Relaxed crystal structures

Sr4Nb3O10 (Pbca), relaxed in r2SCAN:
{"group": "Pbca", "cell": {"a": 5.727, "b": 5.693, "c": 28.627}, "sites": [["Nb", "4a", 0, 0, 0], ["Nb", "8c", -0.0016, 0.0021, 0.1408], ["Sr", "8c", -0.0113, 1.0014, 0.2964], ["Sr", "8c", -0.0008, 0.0073, 0.4307], ["O", "8c", 0.2254, 0.2749, 0.0037], ["O", "8c", 0.973, -0.0004, 0.071], ["O", "8c", 0.248, 0.2538, 0.1365], ["O", "8c", 0.7519, 0.7499, 0.1446], ["O", "8c", 0.0325, 0.0019, 0.212]]}
